Relaxed structures: amorphous SiO2/HfO2 with an oxide layer of 75% Tb and 25% W

Each slab has the added oxide between SiO2 below and HfO2 above. Learned potentials melted, quenched and relaxed it. DFT then relaxed only its middle, for up to 12 steps.

A slab (Hf24O111Si24Tb6W2), relaxed in r2SCAN:
167
Lattice="10.5 0 0 0 10.5 0 0 0 30" pbc="T T F"
O 0.204 5.249 5.414
O 2.096 7.242 5.547
O 9.776 2.42 5.668
O 7.091 1.838 5.814
O 10 7.893 5.769
O 7.37 8.236 5.752
O 4.869 7.239 5.883
O 8.949 10.359 5.878
Si 0.604 6.722 6.034
Si 8.625 1.405 6.3
Si 10.411 3.842 6.25
O 4.255 3.054 6.419
Si 3.409 7.758 6.392
Si 8.78 8.806 6.351
O 3.461 9.398 6.416
Si 6.324 7.329 6.604
Si 5.748 2.313 6.702
O 1.421 3.504 6.833
O 7.015 5.874 6.794
O 5.224 0.851 7.223
O 9.135 4.276 7.163
Si 2.862 2.906 7.34
Si 3.783 0.12 7.447
O 2.651 1.291 7.41
O 6.499 3.457 7.574
Si 7.624 4.631 7.618
O 0.657 6.54 7.652
O 8.755 1.414 7.943
O 3.221 7.095 7.87
O 8.639 8.682 7.999
O 6.136 8.044 8.068
Si 1.826 6.92 8.693
O 3.176 3.6 8.799
O 3.758 9.966 8.908
Si 7.291 8.768 8.958
O 7.843 4.937 9.181
O 7.026 10.352 9.206
Si 8.321 0.89 9.426
O 1.683 8.341 9.515
O 1.903 5.694 9.743
Si 3.123 8.989 9.987
O 7.932 2.33 10.109
Si 2.786 4.409 10.146
O 4.074 7.685 10.247
O 9.388 0.074 10.28
Si 8.081 3.904 10.435
O 7.448 8.101 10.443
O 9.517 4.366 11.032
O 4.062 5.064 11.023
O 2.121 3.397 11.203
O 3.061 9.884 11.318
Si 4.201 6.65 11.472
O 10.013 6.997 11.582
O 7.02 4.101 11.682
Si 6.578 8.213 11.833
O 5.644 9.516 11.758
Tb 9.733 9.121 11.852
Si 9.906 5.535 12.138
O 5.691 6.867 12.075
Si 4.306 10.229 12.355
O 3.038 7.01 12.538
O 4.555 1.262 12.567
Si 1.451 3.523 12.704
O 0.778 4.986 12.829
O 0.359 2.36 12.87
O 7.676 8.425 13.008
Tb 4.75 3.29 13.135
O 1.147 9.026 13.071
Si 7.612 4.226 13.241
O 8.738 5.39 13.303
O 9.472 0.239 13.432
Si 2.513 8.27 13.447
O 8.332 2.789 13.6
O 3.817 9.292 13.627
Si 9.609 1.813 13.763
O 2.65 3.414 13.768
O 6.315 4.44 14.113
O 6.907 10.476 14.773
O 2.268 0.909 14.994
O 2.308 7.804 14.977
O 9.313 8.339 15.005
W 7.432 8.866 14.988
Tb 0.503 10.046 15.038
O 5.942 7.855 15.211
O 10.056 1.799 15.343
O 4.567 2.697 15.303
W 2.944 2.3 15.837
Hf 4.004 7.762 16.051
O 1.801 3.624 16.384
O 10.308 5.756 16.586
Tb 10 3.62 16.65
O 3.685 6.075 16.785
Hf 9.753 7.612 16.942
O 7.8 8.901 16.851
O 0.539 9.116 17.022
O 3.344 8.976 17.368
O 3.2 1.642 17.506
Tb 1.99 5.519 18.025
O 8.468 3.6 18.3
O 0.535 3.61 18.632
O 0.573 7.267 18.634
O 8.547 7.281 18.568
O 6.091 0.325 18.747
O 8.641 0.386 18.681
O 5.91 7.545 18.68
O 5.939 3.551 18.757
Tb 7.055 5.527 18.817
Hf 1.911 8.895 18.766
Hf 7.353 9.121 18.919
O 1.113 0.369 18.963
Hf 7.373 2.006 19.093
Hf 2.011 2.231 19.131
O 3.066 4.061 19.27
O 2.962 7.022 19.383
O 3.516 9.361 20.065
Hf 9.99 0.272 20.244
Hf 4.625 7.502 20.223
Hf 4.83 0.282 20.325
Hf 4.695 3.656 20.274
Hf 9.844 3.872 20.298
Hf 9.873 7.196 20.293
O 3.555 1.846 20.354
O 8.575 5.473 20.386
O 8.747 9.028 20.395
O 8.748 2.108 20.534
O 5.57 5.572 20.587
O 0.735 8.969 20.695
O 6.08 2.032 20.78
O 0.76 2.135 20.78
O 0.614 5.516 20.758
O 6.048 9.093 20.755
O 4.811 0.299 22.407
O 10.063 0.3 22.405
O 4.811 3.799 22.408
O 10.062 3.798 22.403
O 4.812 7.298 22.404
O 10.061 7.305 22.405
O 2.09 0.303 22.6
O 7.34 0.297 22.605
O 2.09 3.802 22.602
O 7.338 3.796 22.602
O 2.089 7.304 22.597
O 7.339 7.3 22.603
Hf 6.224 2.046 22.891
Hf 0.976 2.052 22.888
Hf 6.225 5.548 22.89
Hf 0.976 5.554 22.885
Hf 6.225 9.049 22.891
Hf 0.973 9.053 22.886
Hf 3.559 0.3 23.991
Hf 8.813 0.298 23.993
Hf 3.562 3.801 23.993
Hf 8.812 3.797 23.989
Hf 3.559 7.302 23.988
Hf 8.812 7.301 23.991
O 4.856 2.049 24.365
O 7.665 2.049 24.419
O 2.414 2.053 24.417
O 10.107 2.052 24.361
O 7.667 5.548 24.413
O 2.416 5.554 24.412
O 4.858 5.553 24.364
O 10.108 5.553 24.358
O 4.85 9.049 24.359
O 7.661 9.049 24.424
O 2.409 9.053 24.416
O 10.103 9.053 24.361

A slab (Hf24O111Si24Tb6W2), relaxed in r2SCAN:
167
Lattice="10.5 0 0 0 10.5 0 0 0 30" pbc="T T F"
O 7.592 0.254 5.478
O 5.003 0.852 5.468
O 8.409 8.034 5.483
O 10.147 10.115 5.704
O 2.281 0.068 5.754
O 4.732 4.597 5.918
O 7.334 5.437 5.855
O 6.743 2.852 6.023
Si 8.635 9.6 6.005
Si 6.46 1.243 6.138
O 3.147 2.494 6.221
O 2.041 4.934 6.191
Si 3.574 0.929 6.266
O 9.927 5.965 6.288
Si 8.407 6.592 6.313
Si 6.264 4.363 6.473
Si 3.355 4.049 6.606
Si 0.918 10.482 6.652
Si 0.693 5.272 7.059
O 0.814 1.424 7.375
O 8.428 9.501 7.614
O 3.861 0.274 7.742
O 6.341 0.931 7.73
O 0.218 3.897 7.724
O 7.872 6.981 7.805
O 5.873 8.886 7.921
O 0.94 9.397 7.856
O 6.105 4.55 8.105
O 3.555 4.084 8.232
O 1.153 6.205 8.287
Si 7.405 8.448 8.31
Si 5.293 10.36 8.383
Si 0.314 2.493 8.465
O 9.287 2.164 8.858
Si 4.897 4.13 9.145
Si 0.676 9.38 9.468
O 1.27 2.444 9.795
Si 0.883 6.545 9.821
O 4.72 5.51 9.948
O 0.073 7.951 9.864
O 7.344 8.272 9.943
O 10.061 10.45 9.927
O 5.252 0.068 9.997
Si 9.131 1.231 10.174
O 5.158 3.017 10.28
O 2.37 6.85 10.402
O 1.989 9.676 10.394
O 7.661 0.751 10.505
O 0.036 5.431 10.53
Si 3.858 6.499 10.866
O 4.798 7.84 10.871
O 7.611 3.616 11.086
Si 6.29 0.326 11.218
Si 6.361 8.023 11.216
O 9.811 2.059 11.431
Si 0.953 2.296 11.396
Si 6.18 3.181 11.559
Tb 9.354 4.505 11.995
Si 2.034 9.994 11.996
O 1.72 1.09 12.118
O 6.801 6.708 12.124
O 6.456 9.443 12.061
O 5.972 1.624 12.227
O 1.119 3.647 12.236
O 3.763 5.837 12.306
O 0.78 9.139 12.727
O 5.782 4.2 12.796
O 3.355 9.651 12.814
O 9.797 6.791 13.064
Si 6.166 5.737 13.288
Tb 2.42 4.746 13.54
O 1.905 6.996 13.949
O 9.236 3.652 14.004
W 0.274 7.865 14.021
O 5.132 6.55 14.237
O 3.573 3.143 14.432
O 7.366 5.454 14.43
Tb 3.662 8.29 14.475
Tb 5.513 1.834 14.792
O 9.643 9.229 14.977
Si 8.194 4.117 15.078
O 6.335 10.334 15.261
O 1.596 9.183 15.352
O 6.986 3.218 15.61
O 1.329 4.527 15.726
O 10.462 6.857 15.652
O 1.348 1.39 15.937
W 0.433 10.397 16.128
Hf 7.791 9.487 16.172
Hf 2.866 2.984 16.28
Tb 5.816 6.109 16.307
O 9.242 0.691 16.399
O 4.124 1.422 16.416
O 9.122 4.651 16.429
Si 0.155 5.446 16.368
O 4.224 7.669 16.528
O 7.302 7.671 16.47
O 4.167 4.451 16.829
O 0.37 9.946 17.87
O 0.246 5.617 17.993
O 7.896 9.972 18.212
O 0.155 2.514 18.359
O 2.768 2.757 18.413
O 2.768 9.482 18.407
Hf 3.885 7.825 18.47
Tb 4.211 0.763 18.594
O 8.133 2.566 18.562
O 5.367 2.745 18.57
O 2.832 6.05 18.612
O 5.484 6.208 18.612
Hf 9.348 0.898 18.673
Hf 9.525 4.092 18.666
Hf 4.171 4.372 18.898
O 5.357 9.069 18.979
O 0.412 7.828 19.932
Hf 1.526 2.506 20.005
Hf 6.678 2.567 20.007
Hf 1.406 6.116 19.99
Hf 1.496 9.49 19.982
Hf 6.926 9.666 19.99
O 0.333 0.705 20.099
Hf 6.78 6.018 20.137
O 5.731 0.824 20.215
O 0.314 4.301 20.203
O 8.181 4.626 20.165
O 2.849 0.886 20.442
O 7.712 7.8 20.449
O 8.232 0.814 20.459
O 2.849 4.26 20.509
O 5.615 4.379 20.454
O 2.943 7.837 20.49
O 1.712 2.592 22.126
O 6.96 2.596 22.137
O 1.709 6.096 22.13
O 6.956 6.098 22.142
O 1.707 9.588 22.126
O 6.955 9.591 22.139
O 4.24 2.592 22.327
O 9.488 2.594 22.331
O 4.239 6.092 22.324
O 9.485 6.093 22.331
O 4.236 9.589 22.332
O 9.483 9.589 22.335
Hf 3.127 0.84 22.609
Hf 8.375 0.841 22.62
Hf 3.125 4.341 22.608
Hf 8.373 4.342 22.623
Hf 3.122 7.84 22.611
Hf 8.369 7.842 22.625
Hf 0.465 2.59 23.714
Hf 5.71 2.59 23.72
Hf 0.46 6.09 23.716
Hf 5.704 6.091 23.724
Hf 0.463 9.588 23.715
Hf 5.708 9.589 23.724
O 1.758 0.838 24.079
O 4.563 0.842 24.143
O 7.005 0.843 24.091
O 9.818 0.842 24.143
O 1.758 4.337 24.083
O 4.562 4.344 24.14
O 7.005 4.338 24.098
O 9.817 4.344 24.145
O 1.758 7.843 24.09
O 4.561 7.838 24.143
O 7.005 7.845 24.103
O 9.816 7.838 24.147

A slab (Hf24O111Si24Tb6W2), relaxed in r2SCAN:
167
Lattice="10.5 0 0 0 10.5 0 0 0 30" pbc="T T F"
O 1.678 7.81 5.302
O 2.26 10.498 5.535
O 1.025 2.388 5.745
O 1.518 5.007 5.8
O 9.948 6.637 5.767
O 4.038 8.484 5.954
O 7.526 5.428 6.073
Si 1.042 6.544 6.084
Si 2.509 8.99 6.06
Si 2.102 1.363 6.41
O 3.497 2.172 6.4
O 5.216 6.1 6.435
O 5.747 3.474 6.475
Si 0.705 3.779 6.52
O 9.637 4.157 6.493
O 5.687 0.768 6.56
Si 9.001 5.64 6.622
Si 6.244 4.941 6.921
Si 4.978 2.168 7.014
Si 4.938 7.596 6.963
O 6.199 8.6 7.235
O 2.074 9.091 7.613
O 1.365 6.654 7.683
Si 6.011 10.142 7.701
O 1.629 1.094 7.959
O 0.963 3.523 8.122
O 8.922 6.267 8.114
O 4.189 7.248 8.331
O 7.383 0.137 8.369
O 9.574 1.588 8.418
O 6.573 4.87 8.528
Si 1.471 7.997 8.608
O 4.911 2.234 8.658
O 4.709 10.22 8.727
Si 0.591 2.062 8.762
O 10.448 8.305 9.035
Si 8.236 1.189 9.237
Si 9.189 7.352 9.326
O 7.378 2.513 9.553
Si 4.867 0.931 9.767
Si 6.84 4 9.901
Si 3.846 7.258 9.914
O 7.93 8.327 9.864
O 2.307 7.808 9.963
O 0.82 2.026 10.323
O 3.787 5.724 10.421
O 8.613 0.319 10.558
O 9.748 6.456 10.554
O 6.088 0.131 10.703
Si 7.473 9.673 10.739
O 3.787 0.93 10.916
O 5.538 3.873 10.877
O 7.97 4.633 10.855
O 4.72 8.143 10.902
Si 4.323 4.707 11.549
Si 8.925 5.635 11.669
Tb 2.026 1.735 11.992
O 3.087 3.822 12.075
O 7.337 9.222 12.303
O 8.026 6.74 12.434
Tb 4.346 9.579 12.397
O 1.96 9.888 12.619
O 9.956 4.999 12.717
O 9.895 8.782 12.739
O 4.735 5.589 12.873
Si 8.394 8.188 13.011
O 0.865 3.028 13.242
Tb 1.65 5.133 13.329
Si 0.864 8.995 13.41
O 4.023 1.02 13.666
O 1.511 7.55 13.781
Hf 9.801 3.481 14.331
O 7.846 3.969 14.323
O 4.517 7.849 14.281
Si 4.684 6.227 14.364
O 8.115 8.13 14.567
O 5.437 3.051 14.814
O 0.718 9.732 14.945
O 9.846 1.646 15.095
O 3.247 5.801 15.118
W 4.116 1.872 15.249
O 0.487 4.676 15.321
O 5.891 5.58 15.262
O 2.74 2.936 15.403
Si 6.643 4.103 15.369
Tb 2.607 8.113 15.677
Si 10.441 0.391 15.91
O 3.43 10.433 15.935
O 5.972 9.99 16.088
Hf 7.635 8.976 16.201
O 9.115 10.168 16.52
O 7.062 3.596 16.833
Tb 2.077 4.691 16.797
O 4.766 1.695 16.979
O 0.907 0.885 17.1
O 1.416 6.943 17.122
W 4.59 10.253 17.405
O 7.608 7.642 17.542
O 4.263 8.391 17.556
Tb 7.803 2.16 18.302
O 2.136 3.222 18.523
O 6.079 0.207 18.588
O 9.787 3.145 18.606
O 3.261 0.144 18.665
Hf 0.725 1.795 18.921
O 2.8 5.665 18.851
O 9.637 5.74 18.913
O 9.425 0.665 18.98
Hf 0.899 6.903 19.062
O 6.082 6.143 19.166
Hf 8.084 7.042 19.32
Hf 4.254 7.067 19.336
O 9.963 8.241 19.486
O 2.342 8.106 19.788
O 7.629 3.445 20.053
O 4.467 3.47 20.269
Hf 2.599 4.208 20.348
O 7.652 8.724 20.345
Hf 9.629 4.309 20.365
O 4.709 8.683 20.388
Hf 9.428 9.928 20.445
Hf 6.037 4.603 20.54
Hf 2.88 9.888 20.501
Hf 6.147 10.116 20.541
O 0.978 0.285 20.644
O 0.815 3.097 20.7
O 0.919 5.701 20.811
O 4.414 0.632 21.037
O 7.827 0.682 21.014
O 7.972 5.795 21.002
O 4.291 5.925 21.019
O 2.638 4.647 22.62
O 6.14 4.647 22.622
O 9.64 4.649 22.623
O 2.64 9.897 22.609
O 6.137 9.9 22.61
O 9.64 9.903 22.608
O 2.639 1.923 22.804
O 6.139 1.924 22.807
O 9.639 1.928 22.805
O 2.64 7.171 22.815
O 6.14 7.172 22.813
O 9.64 7.174 22.803
Hf 0.888 0.809 23.091
Hf 4.388 0.807 23.09
Hf 7.889 0.81 23.09
Hf 0.888 6.057 23.104
Hf 4.389 6.057 23.105
Hf 7.89 6.056 23.105
Hf 2.639 3.389 24.2
Hf 6.139 3.389 24.202
Hf 9.639 3.39 24.203
Hf 2.64 8.646 24.196
Hf 6.14 8.646 24.196
Hf 9.64 8.644 24.19
O 0.889 2.24 24.622
O 4.387 2.241 24.62
O 7.889 2.241 24.624
O 0.89 4.683 24.576
O 4.388 4.683 24.574
O 7.888 4.683 24.578
O 0.885 7.495 24.625
O 4.39 7.496 24.628
O 7.893 7.497 24.625
O 0.888 9.935 24.562
O 4.387 9.937 24.563
O 7.886 9.936 24.559

A slab (Hf24O111Si24Tb6W2), relaxed in r2SCAN:
167
Lattice="10.5 0 0 0 10.5 0 0 0 30" pbc="T T F"
O 0.426 2.668 5.497
O 3.056 2.138 5.619
O 5.72 2.302 5.562
O 8.345 2.953 5.65
O 6.562 4.777 6.128
Si 6.883 3.196 6.257
Si 4.426 1.811 6.41
Si 9.728 3.36 6.358
Si 1.737 2.535 6.453
O 10.031 4.957 6.483
O 4.343 6.039 6.452
O 3.531 8.483 6.53
O 1.696 6.511 6.631
O 4.562 0.267 6.787
Si 3.181 6.99 7.032
O 1.871 3.975 7.221
Si 5.746 5.693 7.177
Si 0.891 5.282 7.323
O 1.403 1.349 7.529
O 6.633 6.939 7.665
Si 4.098 9.515 7.653
O 4.299 2.592 7.833
O 6.863 2.815 7.852
O 9.836 2.84 7.912
O 9.449 0.381 8.387
Si 0.095 1.511 8.485
O 5.412 4.876 8.538
O 5.341 8.984 8.542
Si 5.512 3.273 8.652
O 3.284 7.019 8.667
O 7.892 8.933 8.714
O 2.936 9.624 8.805
O 0.522 5.616 8.861
Si 6.588 8.017 8.869
Si 8.665 10.079 9.561
Si 2.903 8.252 9.704
O 0.553 1.621 10.024
O 5.584 2.947 10.229
O 6.37 7.226 10.229
O 1.448 7.747 10.239
Si 0.688 6.306 10.263
O 7.882 0.69 10.464
O 9.383 9.214 10.745
O 9.746 6.626 10.897
O 3.884 8.515 10.961
O 1.325 5.175 11.218
Si 0.878 1.921 11.603
O 2.405 2.52 11.716
Si 6.006 3.515 11.688
O 6.63 5.016 11.668
Si 6.539 6.64 11.706
Si 9.234 7.921 11.684
Si 7.506 0.91 12.03
O 10.315 3 12.171
O 3.255 6.409 12.239
O 7.2 2.531 12.254
O 7.832 7.426 12.292
O 6.243 10.439 12.283
Si 3.814 7.927 12.482
O 0.841 0.624 12.565
Si 2.071 5.442 12.596
O 4.773 3.401 12.709
O 5.397 7.103 12.73
O 3.929 0.908 12.909
Si 3.367 2.606 13.035
O 2.223 8.535 12.978
O 10.036 8.296 13.059
O 8.548 0.68 13.241
O 2.531 4.244 13.536
Si 5.123 10.46 13.456
O 4.417 8.998 13.645
O 1.075 6.266 13.704
Si 0.965 7.9 13.733
Tb 9.239 2.855 13.913
Tb 1.995 0.194 14.293
O 2.914 2.185 14.571
O 5.699 0.326 14.908
Tb 9.21 9.878 14.897
O 7.256 5.096 14.999
Tb 5.588 6.942 15.089
O 0.852 8.697 15.137
O 0.044 4.147 15.237
O 10.389 1.355 15.307
O 7.262 8.584 15.255
O 3.406 6.455 15.359
Hf 1.865 5.035 15.514
O 5.61 3.181 16.006
O 4.932 8.564 16.41
O 8.055 0.118 16.541
W 6.932 4.196 16.525
W 6.455 9.752 16.543
Tb 3.78 1.922 16.58
O 8.479 3.208 16.584
O 2.409 0.123 16.651
Hf 0.06 2.777 16.832
O 2.05 3.47 16.751
Tb 2.711 8.175 16.89
O 6.016 5.836 17.08
O 1.377 6.23 17.06
O 5.484 0.663 17.283
O 0.692 9.049 18.446
O 6.697 9.132 18.363
O 0.243 1.542 18.481
O 6.719 4.016 18.517
O 0.207 4.129 18.56
O 3.553 6.729 18.609
O 3.586 1.454 18.767
O 3.574 4.203 18.773
Hf 1.839 5.375 18.843
O 3.566 9.383 18.766
Hf 1.827 0.187 18.901
Hf 5.203 5.453 18.964
Hf 5.39 0.34 19.294
O 7.208 1.202 19.379
O 8.831 7.136 19.693
O 1.57 6.88 20.148
O 5.593 6.985 20.144
Hf 10.487 8.23 20.138
Hf 0.168 2.885 20.16
Hf 3.562 8.071 20.228
Hf 7.289 8.24 20.171
Hf 3.484 2.8 20.312
Hf 6.972 2.892 20.259
O 1.785 1.613 20.484
O 5.177 1.758 20.698
O 8.828 3.611 20.662
O 1.762 4.169 20.671
O 5.306 4.268 20.698
O 1.86 9.435 20.703
O 5.308 9.406 20.735
O 8.857 9.459 20.739
O 0.064 2.989 22.373
O 3.566 2.989 22.37
O 7.074 2.987 22.373
O 0.064 8.24 22.362
O 3.565 8.241 22.363
O 7.069 8.236 22.365
O 0.064 0.267 22.557
O 3.568 0.267 22.559
O 7.067 0.264 22.554
O 0.062 5.514 22.565
O 3.563 5.513 22.566
O 7.066 5.513 22.565
Hf 8.815 9.647 22.843
Hf 1.814 9.653 22.843
Hf 5.316 9.65 22.846
Hf 1.812 4.4 22.856
Hf 5.314 4.402 22.857
Hf 8.814 4.396 22.86
Hf 0.063 6.988 23.949
Hf 3.562 6.989 23.949
Hf 0.064 1.732 23.952
Hf 3.567 1.736 23.952
Hf 7.067 1.729 23.952
Hf 7.065 6.986 23.951
O 1.816 3.027 24.327
O 5.314 3.027 24.326
O 8.815 3.024 24.335
O 1.811 8.28 24.315
O 5.311 8.282 24.321
O 8.815 8.279 24.321
O 1.815 0.586 24.372
O 5.319 0.585 24.375
O 8.813 0.581 24.373
O 1.812 5.839 24.38
O 5.314 5.841 24.379
O 8.812 5.837 24.382

A slab (Hf24O111Si24Tb6W2), relaxed in r2SCAN:
167
Lattice="10.5 0 0 0 10.5 0 0 0 30" pbc="T T F"
O 8.34 2.939 5.375
O 9.342 5.638 5.614
O 2.795 9.296 5.805
O 0.24 7.899 5.938
O 4.373 0.968 5.963
O 0.444 3.66 5.973
Si 9.357 4.074 6.061
O 2.63 5.498 6.079
O 7.881 7.636 6.335
O 5.598 9.187 6.385
O 5.832 3.13 6.503
Si 9.432 7.019 6.482
Si 4.148 9.952 6.51
O 2.979 3.093 6.58
Si 1.805 4.212 6.705
O 5.072 6.774 6.672
Si 1.552 8.604 6.678
Si 4.413 2.364 6.811
Si 7.42 2.819 6.783
Si 6.339 7.835 6.949
Si 3.541 6.37 7.127
O 8.438 3.956 7.459
O 2.469 7.542 7.542
O 0.802 9.751 7.541
O 7.462 1.465 7.716
O 9.897 6.681 8.022
O 3.784 10.035 8.103
O 1.189 4.68 8.161
O 4.423 2.023 8.399
O 3.766 5.393 8.402
O 6.7 7.83 8.527
Si 0.62 0.262 8.781
O 9.77 1.144 8.767
O 1.883 1.278 8.781
Si 3.447 0.871 8.964
Si 0.252 5.694 9.022
Si 8.202 1.289 9.171
O 7.789 2.647 9.942
O 9.711 4.937 10.006
Si 4.194 5.546 9.961
O 5.761 5.912 10.048
O 1.077 6.599 10.049
Si 6.607 7.293 10.058
O 0.71 9.823 10.086
O 7.966 0.073 10.248
O 3.81 0.523 10.474
O 3.95 4.096 10.644
O 8.031 6.871 10.685
O 3.452 6.745 10.774
O 5.867 8.413 10.995
Si 8.943 5.635 11.269
Si 1.935 6.801 11.391
Si 7.529 2.913 11.514
Si 0.82 9.658 11.681
O 5.958 2.834 11.832
Si 8.365 0.136 11.858
O 8.046 4.385 11.915
Si 3.427 0.65 12.027
Si 4.485 3.426 12.02
O 1.449 8.208 12.027
O 9.811 9.976 12.229
O 1.899 0.209 12.284
O 8.325 1.712 12.28
O 3.554 2.188 12.471
O 1.959 5.654 12.531
O 9.761 6.081 12.541
Si 5.789 9.098 12.46
O 7.211 9.87 12.686
O 4.581 10.239 12.757
O 4.325 4.571 13.175
Si 2.835 5.044 13.749
O 5.502 8.163 13.707
Tb 9.051 4.896 14.296
O 2.056 3.783 14.36
O 6.833 3.823 14.359
O 10.07 2.804 14.587
O 3.236 6.116 14.857
O 7.715 6.52 14.877
Tb 5.57 6.356 14.993
O 2.158 1.163 15.078
O 2.789 9.008 15.405
Tb 4.771 9.873 15.402
W 1.079 2.579 15.477
O 10.362 6.03 15.827
O 6.213 1.529 15.979
W 6.672 3.296 16.056
Tb 8.964 7.628 16.189
O 5.33 4.511 16.45
Tb 2.008 7.071 16.438
O 5.362 8.043 16.422
O 8.274 3.988 16.493
O 0.332 1.188 16.729
O 0.39 8.657 16.697
Hf 1.902 10.225 16.689
O 1.207 3.645 16.918
O 3.754 0.548 17.092
Tb 10.131 4.785 18.105
O 3.05 8.8 18.088
O 6.353 2.966 18.183
O 3.646 6.228 18.24
O 8.889 6.794 18.222
O 6.246 6.318 18.331
O 0.99 6.636 18.38
O 8.847 9.812 18.399
O 5.872 9.912 18.406
Hf 5.027 1.31 18.504
O 9.098 2.797 18.504
O 3.79 3.003 18.461
Hf 5.054 7.997 18.474
Hf 10.047 1.074 18.658
Hf 5.048 4.67 18.664
O 0.991 10.031 18.728
Hf 10.363 8.272 18.919
O 1.04 1.769 19.719
O 1.302 4.593 19.762
Hf 7.692 2.95 19.923
Hf 2.372 6.334 19.894
Hf 7.641 6.394 19.896
Hf 2.58 9.644 19.936
Hf 7.454 9.918 19.915
O 6.464 1.245 20.047
Hf 2.462 3.01 19.967
O 6.463 4.606 20.146
O 6.496 8.118 20.052
O 3.72 0.951 20.165
O 8.983 4.753 20.261
O 8.944 1.04 20.414
O 3.809 4.747 20.402
O 1.278 8.109 20.38
O 3.869 8.075 20.354
O 9.016 8.117 20.427
O 2.631 2.878 22.04
O 7.883 2.878 22.03
O 2.633 6.377 22.041
O 7.884 6.377 22.03
O 2.631 9.88 22.041
O 7.882 9.879 22.03
O 5.157 2.873 22.235
O 10.41 2.875 22.23
O 5.158 6.373 22.233
O 10.411 6.375 22.228
O 5.157 9.874 22.235
O 10.409 9.873 22.231
Hf 4.044 1.124 22.527
Hf 9.296 1.124 22.515
Hf 4.044 4.623 22.526
Hf 9.296 4.624 22.515
Hf 4.046 8.123 22.525
Hf 9.297 8.123 22.514
Hf 1.379 2.873 23.623
Hf 6.633 2.873 23.617
Hf 1.379 6.373 23.622
Hf 6.633 6.372 23.616
Hf 1.379 9.873 23.623
Hf 6.633 9.872 23.617
O 0.233 1.124 24.043
O 2.674 1.127 23.999
O 5.487 1.123 24.048
O 7.926 1.126 23.987
O 0.232 4.625 24.044
O 2.674 4.624 23.998
O 5.486 4.623 24.048
O 7.926 4.626 23.985
O 0.232 8.122 24.045
O 2.674 8.126 23.997
O 5.486 8.123 24.048
O 7.926 8.125 23.984
